Relaxed crystal structures

NiRuF6 (R-3), relaxed in r2SCAN:
{"group": "R-3", "cell": {"a": 4.931, "c": 13.651}, "sites": [["Ni", "3a", 0, 0, 0], ["Ru", "3b", 0, 0, 0.5], ["F", "18f", 0.0074, 0.3596, 0.2495]]}
